Relaxed crystal structures

UTiO5 (Pma2), relaxed in r2SCAN+rVV10:
{"group": "Pma2", "cell": {"a": 7.245, "b": 6.301, "c": 4.06}, "sites": [["U", "2c", 0.25, 0.0545, 0], ["Ti", "2b", 0, 0.5, 0.0894], ["O", "2c", 0.25, 0.0521, 0.499], ["O", "2b", 0, 0.5, 0.502], ["O", "2c", 0.25, 0.391, 1.0092], ["O", "4d", 0.5516, 0.1893, 1.0089]]}

UVO5 (Pma2), relaxed in r2SCAN+rVV10:
{"group": "Pma2", "cell": {"a": 7.189, "b": 6.17, "c": 4.122}, "sites": [["U", "2c", 0.25, 0.0519, 0], ["V", "2b", 0, 0.5, 0.1154], ["O", "2c", 0.25, 0.0531, 0.4994], ["O", "2b", 0, 0.5, 0.4997], ["O", "2c", 0.25, 0.4342, 0.0258], ["O", "4d", 0.5416, 0.2072, 0.013]]}

UTaO5 (Pma2), relaxed in r2SCAN+rVV10:
{"group": "Pma2", "cell": {"a": 7.488, "b": 6.438, "c": 4.056}, "sites": [["U", "2c", 0.25, 0.0422, 0], ["Ta", "2b", 0, 0.5, 0.0756], ["O", "2c", 0.25, 0.0486, 0.4999], ["O", "2b", 0, 0.5, 0.5212], ["O", "2c", 0.25, 0.4135, 0.0136], ["O", "4d", 0.5439, 0.196, 0.0106]]}

UZrO5 (C2/c), relaxed in r2SCAN+rVV10:
{"group": "C2/c", "cell": {"a": 8.868, "b": 6.564, "c": 7.613, "beta": 114.9}, "sites": [["U", "4e", 0, 0.5403, 0.25], ["Zr", "4a", 0, 0, 0], ["O", "4e", 0, 0.8937, 0.25], ["O", "8f", 0.012, 0.69, 0.9593], ["O", "8f", 0.2648, 0.0372, 0.1384]]}

Li7PaO6 (R3), relaxed in r2SCAN+rVV10:
{"group": "R3", "cell": {"a": 5.628, "c": 15.672}, "sites": [["Pa", "3a", 0, 0, 0], ["Li", "3a", 0, 0, 0.357], ["Li", "9b", 0.3925, 0.3476, 0.1229], ["Li", "9b", 0.6148, 0.6136, 0.8806], ["O", "9b", 0.2908, -0.0362, 0.087], ["O", "9b", 0.6955, -0.0124, 0.9133]]}

Li8PaO6 (R-3), relaxed in r2SCAN+rVV10:
{"group": "R-3", "cell": {"a": 5.605, "c": 16.126}, "sites": [["Pa", "3a", 0, 0, 0], ["Li", "6c", 0, 0, 0.36], ["Li", "18f", 0.3791, 0.3545, 0.1247], ["O", "18f", 0.3102, -0.0182, 0.0865]]}
